Relaxed point defects in Zn3InAl5Se12 (C2)

Each is one defect in a periodic cell, named by the atoms that it adds and removes. Nearby atoms may have rearranged, and its site needn't be the most stable one. Unless it was free, the lattice is the bulk crystal's, which may come from another functional.

Al in place of one Se atom (Al16In3Se35Zn9, charge +4, atomic moments summing to 0.4 μB), relaxed in r2SCAN+rVV10:
63
Lattice="0 10.8568 0 -10.6281 5.4284 5.3148 5.3154 5.4284 10.6282" pbc="T T T"
Se -1.865 1.244 0.945
Se 0.809 4.203 1.672
Zn -0.895 2.722 2.627
In -0.897 8.092 2.621
Se -2.792 9.655 3.455
Se -2.59 4.206 3.582
Al -7.012 10.894 3.556
Al -4.491 8.187 4.281
Se 0.066 12.105 4.329
Zn -4.245 13.555 4.414
Se 0.002 6.592 4.544
Se -8.878 12.021 4.604
Se 2.541 9.586 5.236
Al -1.774 10.97 5.233
Se -6.249 14.863 5.223
Se -6.169 9.529 5.321
Se -3.542 6.613 5.952
Zn -8.131 8.183 6.117
Zn 0.816 13.565 6.088
Al 0.894 8.102 6.192
Se -3.633 12.064 6.229
Al -7.96 13.561 6.269
Al -5.653 5.769 6.586
Se -0.958 15.078 6.937
Se -0.765 9.645 7.041
Se -9.626 15.067 7.096
Al 3.398 10.688 7.185
Zn -2.238 13.265 7.735
In -2.727 8.216 7.839
Se 1.805 6.746 7.919
Se -7.009 12.121 7.924
Se -7.209 6.684 8.027
Se 1.71 12.174 7.96
Al 0.131 16.122 8.731
Se -4.609 9.663 8.803
Al -8.824 10.749 8.782
Se 4.251 15.074 8.854
Se 4.457 9.612 8.953
Al -6.29 8.179 9.647
Se -1.698 12.078 9.703
Al 2.592 13.523 9.717
Se -1.723 6.671 9.796
Zn 2.704 8.127 9.807
Zn -6.607 13.217 10.022
Se 0.807 9.559 10.531
Al -3.578 16.033 10.526
Al 5.283 5.556 10.642
Al -3.561 10.961 10.59
Se -7.912 9.556 10.663
Se 0.947 14.994 10.655
Se 3.534 12.012 11.337
Zn -0.818 13.501 11.429
Se -5.379 17.52 11.412
Al -0.788 8.183 11.587
Se -5.363 12.054 11.624
Se -2.524 9.649 12.369
Al 1.726 10.755 12.406
Se -2.664 14.909 12.433
Se 0.071 17.566 13.22
Se -0.056 12.12 13.297
Zn -4.559 13.492 13.397
In -4.391 19.08 13.409
Se -3.466 12.059 15.005

Al in place of one Se atom (Al16In3Se35Zn9, charge -2, atomic moments summing to 0.4 μB), loosely relaxed in r2SCAN+rVV10:
63
Lattice="0 10.8568 0 -10.6281 5.4284 5.3148 5.3154 5.4284 10.6282" pbc="T T T"
Al 0.101 0.185 0.338
Se 0.859 4.171 1.754
In -0.389 8.369 2.319
Zn -0.955 2.763 2.592
Se -5.422 6.709 2.712
Se -2.765 9.49 3.52
Al -7.054 10.824 3.532
Se -2.638 4.21 3.598
Se 0.037 12.097 4.312
Al -4.498 8.144 4.383
Zn -4.347 13.566 4.448
Se 0.016 6.587 4.518
Se -8.774 12.101 4.661
Al -1.812 10.867 5.204
Se -6.219 14.913 5.287
Se -6.149 9.557 5.362
Se -3.568 6.614 6.049
Al 0.941 8.043 6.135
Zn -8.077 8.186 6.072
Zn 0.812 13.546 6.144
Se -3.555 12.082 6.218
Al -8.03 13.767 6.536
Se -0.726 9.601 7.012
Se -0.932 15.021 7.001
Al 3.5 10.779 7.14
Al -5.34 16.147 7.087
Al -9.205 15.741 7.713
Se 1.813 6.74 7.931
In -2.632 8.113 7.944
Se -6.968 12.043 7.936
Se -7.079 6.756 7.962
Se 1.735 12.163 7.976
Zn -2.646 13.554 7.95
Al 0.071 16.187 8.78
Se -4.542 9.606 8.881
Al -8.79 10.796 8.854
Se -4.382 15.011 8.909
Se 4.331 15.074 9.061
Zn 2.7 8.212 9.748
Se -1.719 12.116 9.706
Zn -6.11 13.483 9.721
Al -6.251 8.117 9.764
Al 2.608 13.519 9.758
Se -1.743 6.593 9.859
Se 0.773 9.571 10.582
Al -3.538 10.972 10.649
Se -7.981 14.939 10.597
Se 0.919 14.958 10.643
Se -7.91 9.513 10.703
Se 3.455 12.023 11.388
Se -5.316 17.491 11.418
Se 3.393 6.765 11.524
Al -0.816 8.096 11.537
Zn -0.971 13.582 11.515
Se -5.373 12.096 11.578
Se -2.693 15.086 12.343
Se -2.544 9.576 12.384
Al 1.686 10.814 12.44
Se 0.059 17.556 13.242
Zn -4.424 13.613 13.26
In -4.454 18.986 13.427
Se -6.143 15.06 14.231
Se -3.525 12.15 14.956

Al in place of one Zn atom (Al16In3Se36Zn8, charge +1), relaxed in r2SCAN+rVV10:
63
Lattice="0 10.8568 0 -10.6281 5.4284 5.3148 5.3154 5.4284 10.6282" pbc="T T T"
Se -1.8 1.309 0.958
Se 0.817 4.156 1.736
Al -0.883 2.734 2.658
Se -5.345 6.724 2.688
In -0.883 8.134 2.659
Se -2.808 9.631 3.544
Se -2.592 4.151 3.573
Al -4.515 8.127 4.42
Se 0.031 12.16 4.355
Zn -4.382 13.541 4.485
Se 0.009 6.62 4.583
Se -8.836 12.047 4.57
Al -10.593 5.547 5.313
Se 2.598 9.574 5.257
Al -1.806 10.973 5.314
Se -6.243 14.991 5.263
Se -6.16 9.563 5.37
Se -3.559 6.62 6.054
Zn -8.023 8.116 6.144
Al 0.975 8.136 6.221
Al -7.887 13.553 6.209
Zn 0.831 13.628 6.197
Se -3.606 12.118 6.274
Se -0.936 15.057 7.027
Se -0.74 9.642 7.059
Al 3.494 10.785 7.124
Se -9.592 15.06 7.082
Al -5.362 16.207 7.138
Se 1.82 6.733 7.948
Se -7.052 12.15 7.941
Se -7.127 6.734 7.999
In -2.655 8.14 7.972
Se 1.726 12.162 7.987
Zn -2.652 13.596 7.996
Al -8.806 10.802 8.842
Al 0.055 16.213 8.817
Se -4.567 9.64 8.864
Se -4.39 15.045 8.925
Se 4.282 15.073 8.881
Al -6.261 8.132 9.722
Zn 2.709 8.198 9.743
Se -1.695 12.111 9.687
Al 2.571 13.562 9.719
Zn -6.128 13.582 9.781
Se -1.753 6.624 9.884
Se 0.821 9.568 10.575
Al -3.542 11.005 10.625
Se -7.908 9.567 10.678
Se 0.946 14.998 10.683
Se 3.538 12.05 11.362
Se -5.326 17.48 11.372
Al -0.82 8.131 11.537
Zn -0.961 13.582 11.474
Se -5.39 12.108 11.565
Se -2.698 15.046 12.328
Se -2.518 9.639 12.387
Al 1.72 10.803 12.411
Zn -4.436 13.591 13.255
Se 0.046 17.585 13.256
In -4.431 18.997 13.285
Al -1.719 16.202 14.117
Se -6.149 15.053 14.229
Se -3.479 12.119 14.979

In in place of one Se atom (Al15In4Se35Zn9, charge +1), loosely relaxed in r2SCAN+rVV10:
63
Lattice="0 10.8568 0 -10.6281 5.4284 5.3148 5.3154 5.4284 10.6282" pbc="T T T"
Se 0.825 4.176 1.668
In -0.894 8.767 2.014
Zn -0.957 2.764 2.521
Se -2.911 9.611 3.534
Se -2.581 4.224 3.581
Al -7.102 10.802 3.618
Se 0.057 6.981 4.139
Se 0.07 11.986 4.186
Al -4.536 8.099 4.407
Zn -4.273 13.547 4.388
Se -9.005 6.422 4.613
Se -8.843 12.212 4.773
Al -1.811 10.868 5.228
Se 2.634 4.153 5.308
Se -6.124 15.014 5.252
Se -6.201 9.489 5.417
Se -3.475 6.628 6.034
Zn -8.126 8.118 6.126
Al 0.864 8.068 6.102
Zn 0.835 13.518 6.065
Se -3.538 12.111 6.206
Al -7.639 13.621 6.4
Se -0.915 15.007 6.895
Se -0.737 9.628 7.029
Al -5.205 16.18 7.111
Al 3.558 10.815 7.178
Se 1.745 6.722 7.849
Se 1.661 12.069 7.884
Zn -2.61 13.571 7.937
Se -6.972 6.79 7.973
In -2.628 8.12 7.984
Se -6.87 12.017 7.966
In -8.776 15.532 8.168
Al -8.842 10.853 8.738
Al 0.021 16.163 8.73
Se 4.13 15.023 8.796
Se -4.533 9.626 8.882
Se 4.469 9.579 8.946
Se -4.329 15.019 8.945
Al 2.447 13.466 9.645
Zn 2.595 8.222 9.665
Se -1.708 12.148 9.711
Al -6.247 8.192 9.813
Zn -5.957 13.429 9.784
Se -1.755 6.569 9.875
Se 0.752 9.59 10.581
Se 0.868 14.955 10.614
Al -3.495 10.963 10.656
Se -7.878 14.841 10.678
Al 4.917 16.308 10.71
Se 3.449 12.082 11.306
Se -5.297 17.523 11.432
Se 3.205 6.789 11.535
Al -0.821 8.087 11.537
Zn -1.023 13.608 11.54
Se -5.341 12.022 11.642
Se -2.497 9.607 12.414
Al 1.699 10.815 12.434
Se -2.791 15 12.502
Se -0.097 12.136 13.33
Se -0.03 17.547 13.286
Zn -4.454 13.447 13.423
In -4.425 19.058 13.399

In in place of one Se atom (Al15In4Se35Zn9, charge +3), loosely relaxed in r2SCAN+rVV10:
63
Lattice="0 10.8568 0 -10.6281 5.4284 5.3148 5.3154 5.4284 10.6282" pbc="T T T"
Se -1.852 1.253 0.943
Se 0.84 4.191 1.682
Zn -0.887 2.732 2.628
In -0.902 8.12 2.631
Se -5.359 6.689 2.705
Se -2.805 9.648 3.508
Se -2.576 4.22 3.591
Al -4.501 8.16 4.353
Se 0.056 12.126 4.351
Zn -4.255 13.58 4.418
Se 0.016 6.623 4.551
Se -8.847 12.052 4.589
Se 2.545 9.614 5.243
Se -6.18 9.552 5.305
Al -1.775 10.981 5.264
Se -6.18 14.921 5.345
Se -3.515 6.633 6.038
Zn -8.081 8.163 6.129
Zn 0.837 13.578 6.12
Al 0.909 8.133 6.211
Se -3.63 12.094 6.249
Al -7.938 13.58 6.258
Al -5.46 5.605 6.934
Se -0.924 15.106 6.963
Se -0.751 9.673 7.067
Se -9.62 15.077 7.094
Al 3.432 10.762 7.174
Zn -2.25 13.319 7.754
Se 1.833 6.763 7.919
In -2.66 8.208 7.94
Se -7.009 12.132 7.926
Se 1.699 12.181 7.993
Se -7.164 6.723 8.058
Se -4.593 9.663 8.838
Al -8.819 10.76 8.793
Se 4.273 15.077 8.844
Al 0.121 16.198 8.775
Se 4.462 9.636 8.944
Al -6.284 8.183 9.731
Se -1.71 12.146 9.742
Al 2.593 13.555 9.722
Se -1.724 6.637 9.827
Zn 2.72 8.152 9.802
In -3.882 15.428 9.851
Zn -6.585 13.268 9.998
Se 0.811 9.572 10.542
Al 5.296 5.566 10.63
Al -3.553 10.968 10.61
Se -7.913 9.599 10.688
Se 0.956 15.013 10.671
Se 3.532 12.033 11.347
Se -5.38 17.497 11.394
Al -0.802 8.161 11.55
Zn -0.833 13.56 11.518
Se -5.327 12.139 11.62
Se -2.691 14.96 12.35
Se -2.52 9.645 12.382
Al 1.727 10.766 12.419
Se 0.063 17.595 13.234
In -4.414 19.03 13.339
Zn -4.466 13.574 13.411
Al -1.717 16.297 14.115
Se -3.451 12.065 15.007

In in place of one Se atom (Al15In4Se35Zn9, charge -1), loosely relaxed in r2SCAN+rVV10:
63
Lattice="0 10.8568 0 -10.6281 5.4284 5.3148 5.3154 5.4284 10.6282" pbc="T T T"
Al -0.014 0.439 0.132
Se 0.852 4.178 1.738
Al -3.627 5.383 1.822
Zn -0.938 2.767 2.61
In -0.725 8.244 2.632
Se -5.414 6.718 2.721
Al -7.036 10.826 3.54
Se -2.599 4.236 3.603
Se -2.884 9.568 3.563
Se 0.023 12.061 4.29
Al -4.545 8.127 4.432
Zn -4.254 13.553 4.436
Se 0.004 6.499 4.615
Se -8.771 12.108 4.691
Se 2.589 9.506 5.205
Se -6.117 14.929 5.229
Al -1.818 10.9 5.251
Se -6.161 9.576 5.39
Se -3.546 6.62 6.058
Zn -8.071 8.19 6.089
Zn 0.797 13.527 6.131
Al 0.946 8.038 6.163
Se -3.562 12.102 6.258
Al -7.707 13.587 6.437
Se -0.721 9.601 7.02
Se -0.933 14.997 7.03
Al 3.461 10.8 7.069
Al -5.323 16.168 7.091
In -9.336 15.46 7.291
Se -7.096 6.73 7.935
Se 1.827 6.74 7.946
In -2.618 8.115 7.966
Se -6.899 11.955 7.996
Se 1.73 12.169 7.981
Zn -2.663 13.572 7.999
Al 0.083 16.18 8.791
Se -4.535 9.593 8.884
Al -8.799 10.76 8.858
Se -4.408 15.027 8.927
Se 4.345 15.07 9.07
Al -6.257 8.103 9.732
Zn 2.639 8.296 9.716
Se -1.73 12.123 9.726
Zn -6.125 13.5 9.748
Al 2.608 13.531 9.767
Se -1.723 6.596 9.869
Se 0.736 9.632 10.578
Se -7.913 9.488 10.701
Al -3.552 10.978 10.657
Se 0.929 14.96 10.664
Se 3.48 12.029 11.408
Se -5.319 17.494 11.404
Se 3.316 6.856 11.508
Al -0.814 8.114 11.539
Zn -0.973 13.592 11.525
Se -5.384 12.107 11.59
Se -2.678 15.138 12.328
Se -2.543 9.588 12.395
Zn -4.438 13.693 13.197
Se 0.059 17.582 13.254
In -4.442 18.992 13.406
Se -6.183 15.103 14.172
Se -3.514 12.242 14.885

In in place of one Se atom (Al15In4Se35Zn9, charge -3), relaxed in r2SCAN+rVV10:
63
Lattice="0 10.8568 0 -10.6281 5.4284 5.3148 5.3154 5.4284 10.6282" pbc="T T T"
Se -1.759 1.311 1.003
Se 0.738 4.437 1.786
In -0.217 7.792 2.185
Zn -0.875 2.858 2.679
Se -5.45 6.753 2.736
Se -2.536 9.422 3.44
Se -2.721 4.176 3.584
Al 1.789 5.423 3.658
Al -4.381 8.198 4.331
Se 0.072 12.207 4.367
Zn -4.324 13.398 4.401
Se -8.747 12.053 4.634
Se 0.014 6.621 4.731
Al -1.711 10.856 5.167
Se -6.157 14.777 5.178
Se 2.634 9.545 5.347
Se -6.087 9.599 5.268
Al -10.443 5.712 5.457
Se 2.7 4.27 5.557
Se -3.487 6.626 5.972
Zn -8.162 8.328 6.112
Zn 0.804 13.672 6.142
Se -3.513 11.978 6.191
Al 0.97 8.098 6.282
Al -7.95 13.679 6.327
Al -5.318 16.108 7.01
Se -0.732 9.647 7.083
Se -0.993 15.011 7.052
Al 3.473 10.812 7.192
Se -9.112 15.627 7.255
In -7.226 6.753 7.784
In -2.738 8.179 7.892
Se 1.691 12.222 7.944
Se -7.081 12.19 7.995
Zn -2.629 13.437 7.955
Se 1.794 6.735 8.064
Se -4.294 14.948 8.834
Al -0.018 16.214 8.811
Se -4.677 9.541 8.934
Se 4.438 9.605 8.946
Se 4.355 15.027 9.172
Se -1.722 12.019 9.735
Zn -6.088 13.616 9.728
Se -1.857 6.618 9.815
Al 2.488 13.53 9.765
Al -6.517 8.029 9.881
Zn 2.708 8.162 9.871
Se 0.722 9.489 10.575
Al -3.605 10.916 10.614
Se 0.85 14.986 10.668
Se 3.222 11.895 11.25
Al -0.907 8.064 11.497
Se -5.416 12.112 11.514
Zn -1.028 13.552 11.502
Se -5.339 17.504 11.513
Se -2.735 15.09 12.292
Se -2.566 9.592 12.403
Al 1.547 10.759 12.439
Se 0.08 17.504 13.117
Zn -4.522 13.642 13.171
In -4.451 18.97 13.429
Al -1.681 16.218 14.079
Se -3.512 12.263 14.838

In in place of one Se atom (Al15In4Se35Zn9, charge +2, atomic moments summing to 0.5 μB), relaxed in r2SCAN+rVV10:
63
Lattice="0 10.8568 0 -10.6281 5.4284 5.3148 5.3154 5.4284 10.6282" pbc="T T T"
Se -1.833 1.274 0.924
Zn -0.872 2.754 2.616
In -0.889 8.117 2.615
Se -2.796 9.658 3.466
Se -2.6 4.206 3.569
Al -4.501 8.177 4.341
Se 0.069 12.131 4.332
Se -8.749 6.649 4.39
Zn -4.307 13.601 4.436
Se 0.019 6.624 4.543
Se -8.809 12.08 4.622
Al -1.765 10.974 5.231
Al -10.624 5.571 5.318
Se -6.17 9.574 5.297
Se 2.559 9.589 5.258
Se -6.12 14.998 5.42
Se -3.472 6.701 5.973
Zn -8.048 8.166 6.144
Zn 0.834 13.581 6.106
Al 0.913 8.129 6.206
Se -3.62 12.073 6.223
Al -7.852 13.613 6.282
Se -9.756 9.641 7.006
Se -0.745 9.683 7.047
Se -0.94 15.087 6.952
Se -9.601 15.071 7.085
Al -5.226 5.534 7.156
Al 3.417 10.767 7.171
Zn -2.229 13.273 7.731
Se 1.799 6.749 7.925
In -2.656 8.202 7.922
Se -7.104 6.743 8.001
Se -6.977 12.187 7.995
Se 1.682 12.184 7.994
Al -8.788 10.793 8.801
Al 0.068 16.199 8.778
Se -4.582 9.658 8.856
Se 4.279 15.051 8.873
Al -6.303 8.178 9.701
Al 2.573 13.549 9.727
In -4.289 15.32 9.745
Se -1.783 6.606 9.818
Zn 2.721 8.16 9.777
Se -1.768 12.157 9.763
Zn -6.348 13.374 10.053
Se 0.799 9.558 10.536
Se -7.917 9.594 10.687
Al -3.584 10.949 10.655
Se 0.934 15.013 10.659
Se 3.513 12.026 11.344
Se -5.403 17.502 11.385
Al -0.815 8.116 11.513
Zn -0.894 13.605 11.513
Se -5.39 11.998 11.731
Se -2.742 15.007 12.317
Se -2.504 9.613 12.388
Al 1.696 10.771 12.413
Se 0.046 17.595 13.237
Se -0.062 12.149 13.307
Zn -4.448 13.552 13.381
In -4.402 19.01 13.351
Al -1.735 16.275 14.101
Se -6.161 15.059 14.237

In in place of one Se atom (Al15In4Se35Zn9, charge -2, atomic moments summing to 0.5 μB), relaxed in r2SCAN+rVV10:
63
Lattice="0 10.8568 0 -10.6281 5.4284 5.3148 5.3154 5.4284 10.6282" pbc="T T T"
Se -1.776 1.311 0.983
Se 0.789 4.353 1.818
In -0.28 7.865 2.247
Zn -0.899 2.816 2.697
Se -5.44 6.755 2.729
Se -2.56 9.437 3.458
Se -2.701 4.182 3.596
Al 1.799 5.443 3.667
Al -4.387 8.178 4.344
Se 0.072 12.188 4.381
Zn -4.307 13.399 4.395
Se -8.779 12.056 4.622
Se -0.005 6.615 4.718
Se -6.163 14.776 5.148
Al -1.721 10.859 5.193
Se 2.633 9.55 5.324
Se -6.103 9.573 5.323
Al -10.485 5.696 5.427
Se 2.697 4.292 5.568
Se -3.487 6.622 5.987
Zn -8.195 8.358 6.026
Zn 0.802 13.666 6.148
Se -3.527 11.987 6.2
Al 0.96 8.108 6.267
Al -7.948 13.675 6.301
Se -0.99 15.015 7.047
Al -5.3 16.076 6.973
Se -0.733 9.645 7.094
Al 3.467 10.813 7.177
Se -9.154 15.617 7.234
In -7.242 6.675 7.82
In -2.719 8.165 7.917
Se 1.692 12.216 7.95
Se 1.794 6.741 8.037
Se -7.085 12.208 7.992
Zn -2.63 13.446 7.959
Se -4.308 14.961 8.835
Al -0.005 16.21 8.808
Se -4.66 9.577 8.916
Se 4.443 9.614 8.935
Se 4.353 15.022 9.13
Se -1.711 12.039 9.739
Se -1.84 6.608 9.833
Al -6.5 8.135 9.843
Zn 2.702 8.167 9.845
Al 2.5 13.525 9.765
Zn -6.079 13.607 9.75
Se 0.731 9.488 10.587
Al -3.582 10.929 10.623
Se 0.878 14.996 10.669
Se 3.257 11.904 11.272
Se -5.374 17.511 11.441
Al -0.887 8.053 11.516
Se -5.4 12.106 11.538
Zn -1.005 13.573 11.497
Se -2.729 15.092 12.311
Se -2.561 9.581 12.405
Al 1.565 10.756 12.446
Se 0.082 17.478 13.146
Zn -4.507 13.649 13.182
In -4.46 18.956 13.377
Al -1.695 16.214 14.11
Se -3.493 12.248 14.866

In in place of one Se atom (Al15In4Se35Zn9, charge -4, atomic moments summing to 0.7 μB), relaxed in r2SCAN+rVV10:
63
Lattice="0 10.8568 0 -10.6281 5.4284 5.3148 5.3154 5.4284 10.6282" pbc="T T T"
Se -1.766 1.306 0.979
Se 0.745 4.444 1.788
In -0.203 7.781 2.181
Zn -0.883 2.862 2.646
Se -2.519 9.399 3.452
Se -2.73 4.15 3.568
Al 1.783 5.417 3.675
Al -4.367 8.149 4.339
Se 0.08 12.244 4.333
Zn -4.334 13.378 4.414
Se -8.744 12.019 4.627
Se 0.022 6.647 4.728
Al -1.638 10.83 5.168
Se -6.194 14.736 5.19
Se -6.064 9.582 5.263
Al -10.436 5.713 5.466
Se 2.629 4.278 5.609
Se -3.523 6.553 5.917
Zn -8.131 8.324 6.141
Al 1.032 8.138 6.244
Se -3.474 11.947 6.173
Zn 0.757 13.665 6.158
Al -7.998 13.656 6.345
Se -0.513 9.754 7.02
Al -5.328 16.117 6.976
Se -1.012 15.016 7.07
Al 3.484 10.809 7.183
Se -9.115 15.641 7.269
In -7.213 6.755 7.839
In -2.763 8.341 7.818
Se 1.715 12.233 7.949
Zn -2.638 13.42 7.944
Se 1.792 6.738 8.046
Se -7.091 12.184 8.002
Se -4.287 14.948 8.799
Al -0.04 16.244 8.825
Se -4.865 9.592 9.026
Se 4.428 9.619 8.961
Se 4.38 15.017 9.189
Se -1.777 11.994 9.741
Zn -6.035 13.597 9.718
Se -1.853 6.624 9.809
Zn 2.693 8.157 9.846
Al 2.504 13.532 9.77
Al -6.565 8.07 9.937
Se 0.717 9.479 10.574
Al -3.675 10.892 10.628
Se -7.905 14.973 10.622
Se 0.848 14.974 10.654
Se 3.214 11.897 11.272
Al -0.912 8.03 11.475
Zn -1.039 13.54 11.483
Se -5.345 17.513 11.514
Se -5.424 12.148 11.567
Se -2.737 15.085 12.295
Se -2.559 9.582 12.395
Al 1.531 10.744 12.439
Se 0.082 17.496 13.122
Zn -4.512 13.662 13.209
Se -0.144 12.178 13.342
In -4.426 18.956 13.429
Al -1.667 16.198 14.079
Se -3.501 12.266 14.861

In in place of one Zn atom (Al15In4Se36Zn8, charge +1), loosely relaxed in r2SCAN+rVV10:
63
Lattice="0 10.8568 0 -10.6281 5.4284 5.3148 5.3154 5.4284 10.6282" pbc="T T T"
In -0.887 2.743 2.658
In -0.887 8.136 2.658
Se -2.794 9.639 3.56
Se -2.702 4.26 3.657
Al -4.506 8.137 4.415
Se 0.116 12.044 4.444
Zn -4.425 13.553 4.493
Se 0.024 6.618 4.563
Se -8.828 12.059 4.564
Se 2.603 9.56 5.271
Se -6.268 15.013 5.261
Se -6.134 9.581 5.363
Al -1.791 10.951 5.355
Se -3.57 6.629 6.063
Zn -7.979 8.125 6.137
Al 0.965 8.125 6.219
Al -7.89 13.564 6.212
Zn 0.827 13.599 6.227
Se -3.596 12.128 6.265
Se -9.701 9.688 6.969
Se -0.937 15.052 7.013
Se -0.745 9.612 7.096
Al 3.494 10.778 7.134
Se -9.609 15.061 7.062
Al -5.372 16.21 7.137
Se 1.821 6.722 7.932
Se -7.017 12.187 7.944
Se -7.136 6.734 8.002
In -2.67 8.123 7.994
Se 1.73 12.146 8.012
Zn -2.654 13.601 7.991
Al -8.761 10.826 8.833
Se 4.288 15.042 8.844
Al 0.054 16.209 8.804
Se -4.573 9.638 8.87
Se -4.377 15.063 8.921
Al -6.269 8.13 9.725
Zn 2.713 8.182 9.722
Se -1.702 12.116 9.684
Al 2.579 13.555 9.724
Zn -6.106 13.6 9.792
Se -1.75 6.607 9.892
Se 0.834 9.561 10.584
Al -3.543 11.005 10.626
Se -7.925 9.553 10.672
Se 0.936 14.988 10.668
Se 3.523 12.047 11.377
Se -5.332 17.466 11.362
Se 3.431 6.62 11.494
Al -0.814 8.128 11.53
Zn -0.98 13.596 11.468
Se -5.383 12.115 11.569
Se -2.706 15.062 12.333
Se -2.512 9.635 12.38
Al 1.678 10.83 12.422
Se -0.067 12.186 13.316
Zn -4.431 13.596 13.261
Se 0.055 17.59 13.253
In -4.416 18.98 13.263
Al -1.712 16.212 14.116
Se -6.147 15.049 14.24
Se -3.484 12.128 14.986
Al -5.29 10.954 15.898

In in place of one Zn atom (Al15In4Se36Zn8, charge -1), loosely relaxed in r2SCAN+rVV10:
63
Lattice="0 10.8568 0 -10.6281 5.4284 5.3148 5.3154 5.4284 10.6282" pbc="T T T"
Se -1.809 1.281 0.973
Se 0.688 4.286 1.857
In -0.874 8.098 2.646
Zn -0.947 2.689 2.751
Se -2.776 9.616 3.532
Se -2.652 4.201 3.621
Al -4.439 8.07 4.361
Se 0.068 12.068 4.389
Zn -4.403 13.579 4.417
Se 0.03 6.688 4.63
Se -8.781 11.831 4.668
Se -6.004 9.586 5.307
Al -1.799 10.992 5.313
Se -6.296 14.94 5.291
Se -3.573 6.566 6.049
In -8.137 8.191 6.08
Al 0.979 8.236 6.248
Se -3.612 12.167 6.229
Al -7.913 13.424 6.197
Zn 0.842 13.514 6.201
Se -9.63 14.987 6.995
Se -0.865 15.061 6.97
Se -0.8 9.654 7.084
Al -5.392 16.175 7.135
Se 1.801 6.789 7.926
Zn -2.646 13.68 7.918
In -2.669 8.085 7.969
Se 1.699 12.079 8.024
Se -7.038 12.161 8.017
Se -7.102 6.725 8.087
Se -4.598 9.604 8.777
Se 3.837 15.171 8.821
Al 0.098 16.186 8.794
Al -8.802 10.824 8.914
Se -4.381 15.079 8.934
Se -1.697 12.18 9.567
Al 2.432 13.564 9.75
Se -1.732 6.561 9.844
Zn 2.824 8.138 9.764
Zn -6.11 13.604 9.821
Al -6.191 8.112 9.859
Se 0.947 9.534 10.513
Al -3.485 10.974 10.479
Al 5.133 16.236 10.532
Se -7.953 15.058 10.636
Se -7.926 9.526 10.694
Se 0.807 14.972 10.742
Al -0.736 8.117 11.396
Se 3.477 12.056 11.358
Se -5.328 12.045 11.506
Zn -1.04 13.532 11.465
Se -5.244 17.727 11.631
Se -2.316 9.682 12.073
Al 1.706 10.746 12.419
Se -2.728 14.998 12.351
Al -7.005 16.324 12.481
Zn -4.436 13.508 13.236
Se 0.035 17.601 13.203
Se -0.051 12.122 13.306
In -4.201 19.563 13.795
Al -1.712 16.216 14.087
Se -6.077 15.01 14.22
Se -3.57 11.875 14.907

In in place of one Al atom (Al14In4Se36Zn9, charge -2), loosely relaxed in r2SCAN+rVV10:
63
Lattice="0 10.8568 0 -10.6281 5.4284 5.3148 5.3154 5.4284 10.6282" pbc="T T T"
Se -1.77 1.227 0.905
Se 0.807 4.16 1.743
Al -3.585 5.308 1.797
In -1.269 8.74 1.981
Zn -0.908 2.693 2.658
Se -5.301 6.734 2.727
Se -5.267 12.085 2.655
Al 1.653 5.511 3.489
Se -2.586 4.176 3.605
Al -7.035 10.74 3.557
Se -2.985 9.706 3.892
Se -0.088 6.924 4.307
Se 0.009 12.072 4.397
Al -4.549 8.116 4.535
Zn -4.263 13.531 4.451
Se -8.807 12.038 4.627
Se -6.135 14.941 5.199
Se 2.531 4.338 5.413
Al -10.523 5.453 5.376
Se -6.251 9.505 5.444
Al -1.802 10.992 5.466
Se -3.579 6.572 6.114
Zn -8.145 8.104 6.14
Al 0.906 8.102 6.095
Zn 0.766 13.613 6.103
Al -7.799 13.587 6.216
Se -3.584 12.221 6.374
Se -0.94 15.097 7.026
Al 3.509 10.755 7.118
Se -9.262 15.178 7.094
Al -5.412 16.17 7.124
Se -0.676 9.627 7.158
Se -7.224 6.647 7.938
Se 1.792 6.773 7.912
Se -7.033 12.104 7.929
Se 1.753 12.186 7.9
In -2.573 8.084 7.977
Zn -2.638 13.686 8.06
Se -4.378 9.759 8.765
Al 0.107 16.195 8.808
Se 4.303 14.997 8.905
Se -4.445 15.065 8.961
In -6.302 8.248 9.702
Se -1.622 12.193 9.736
Zn -6.153 13.522 9.749
Zn 2.747 8.148 9.78
Al 2.613 13.412 9.76
Se -1.747 6.535 9.903
Se 0.781 9.467 10.613
Al -3.442 11.006 10.615
Se -7.993 14.964 10.579
Se 1.009 14.961 10.659
Se 3.479 11.736 11.201
Se -5.253 17.417 11.443
Se -5.337 12.051 11.522
Al -0.829 8.04 11.567
Zn -0.876 13.613 11.561
Se -2.503 9.592 12.387
Se -2.671 15.033 12.366
Zn -4.427 13.537 13.232
In -4.415 18.96 13.341
Se -6.122 14.986 14.181
Se -3.484 12.093 14.931
